Relaxed point defects in LiBeSi3N5 (P21)

Each is one defect in a periodic cell, named by the atoms that it adds and removes. Nearby atoms may have rearranged, and its site needn't be the most stable one. Unless it was free, the lattice is the bulk crystal's, which may come from another functional.

One Si vacancy (Be12Li12N60Si35), relaxed in r2SCAN:
119
Lattice="-4.5375 0 -9.6008 9.5088 0 -4.7665 17.3605 -9.575 -4.7439" pbc="T T T"
Si 17.046 -7.132 -17.381
N 17.963 -7.772 -16.113
Si 18.38 -9.409 -16.027
Si 14.837 -7.123 -15.388
N 14.693 -5.417 -15.251
Si 21.05 -9.553 -15.193
Si 13.13 -4.768 -15.125
N 13.269 -7.821 -15.016
Be 17.604 -7.2 -14.546
N 9.756 -5.369 -14.527
Be 9.682 -2.853 -14.517
N 18.796 -9.429 -14.211
N 8.05 -2.984 -14.157
N 15.877 -7.782 -14.144
Be 15.587 -9.458 -14.006
N 12.392 -5.427 -13.676
N 4.56 -0.647 -13.738
N 18.809 -8.025 -13.63
Si 12.532 -7.174 -13.561
N 10.968 -7.817 -13.459
N 10.901 -3.058 -13.409
Si 10.821 -4.777 -13.272
Si 15.412 -7.142 -12.561
N 7.716 -5.424 -12.595
N 15.559 -5.437 -12.571
Si 7.552 -2.361 -12.577
N 13.658 -7.539 -12.258
Li 5.871 -4.822 -12.263
N 5.797 -2.746 -12.262
N 21.471 -7.574 -12.243
Li 13.722 -4.774 -12.239
Li 5.89 -0.049 -12.23
Li 18.186 -7.788 -11.758
N 2.623 -0.368 -11.776
Li 10.305 -7.169 -11.68
Li 2.428 -2.427 -11.697
N 10.347 -5.155 -11.631
Li 10.259 -2.295 -11.646
Si 16.526 -9.565 -11.26
Si 24.264 -9.539 -11.277
N 16.26 -7.847 -11.293
Si 8.595 -4.756 -11.301
N 8.419 -3.048 -11.3
Si 21.027 -7.166 -10.575
Si 13.215 -7.123 -10.603
Si 5.327 -2.365 -10.597
N 13.045 -5.412 -10.468
N 5.226 -0.656 -10.476
N 11.648 -7.821 -10.271
Si 11.47 -4.788 -10.316
N 19.481 -7.829 -10.152
N 3.73 -3.021 -10.221
N 11.605 -3.047 -10.16
Be 15.948 -7.195 -9.743
N 8.082 -5.386 -9.738
N 15.94 -5.369 -9.721
Be 8.079 -2.384 -9.732
N 8.056 -0.59 -9.713
N 14.246 -7.763 -9.361
Be 6.398 -4.785 -9.353
N 6.37 -2.986 -9.357
Be 6.423 -0.009 -9.357
Be 22.124 -9.563 -9.263
N 22.106 -7.762 -9.329
Be 14.259 -4.784 -9.333
N 2.715 -0.571 -9.133
N 10.7 -5.494 -8.889
N 18.583 -5.43 -8.869
Si 10.851 -7.259 -8.823
Si 2.903 -2.316 -8.812
Si 18.708 -7.178 -8.743
Si 10.859 -2.379 -8.714
N 17.148 -7.83 -8.608
N 9.302 -3.053 -8.617
Si 16.997 -9.546 -8.484
Si 24.896 -9.531 -8.54
Si 9.143 -4.764 -8.501
Si 17.009 -4.753 -8.5
Si 13.715 -7.167 -7.804
N 13.903 -5.456 -7.783
Si 5.842 -2.341 -7.807
N -1.754 -0.656 -7.832
N 6.009 -0.635 -7.798
Li 12.063 -4.845 -7.455
N 4.058 -2.643 -7.487
Li 4.083 -0.08 -7.455
N 19.851 -7.524 -7.426
N 12.02 -2.749 -7.42
Li 16.451 -7.237 -6.855
N 8.679 -5.143 -6.857
Li 8.577 -2.45 -6.859
N 8.652 -0.356 -6.854
N 16.552 -5.162 -6.839
N 0.804 -0.348 -6.655
N 14.595 -7.829 -6.514
Si 6.938 -4.763 -6.524
Si 14.814 -4.812 -6.516
N 6.712 -3.05 -6.53
N 14.644 -3.096 -6.479
Si 11.529 -2.355 -5.789
Si 3.655 -2.329 -5.773
N 11.388 -5.446 -5.685
Si 17.654 -9.567 -5.566
Si 9.816 -4.805 -5.565
N 3.529 -0.635 -5.563
Si 1.928 -0.016 -5.492
N 9.965 -3.049 -5.417
Be 14.269 -7.194 -4.952
Be 6.408 -2.399 -4.964
N 6.423 -0.58 -4.962
Be 12.574 -4.834 -4.556
N 4.738 -2.956 -4.545
Si 9.209 -2.394 -3.977
N 1.239 -0.64 -3.968
N 7.645 -3.04 -3.854
Si 4.259 -2.344 -2.959
N 4.506 -0.646 -2.791
Li 2.631 -0.02 -2.615
N 1.873 -0.638 -0.876
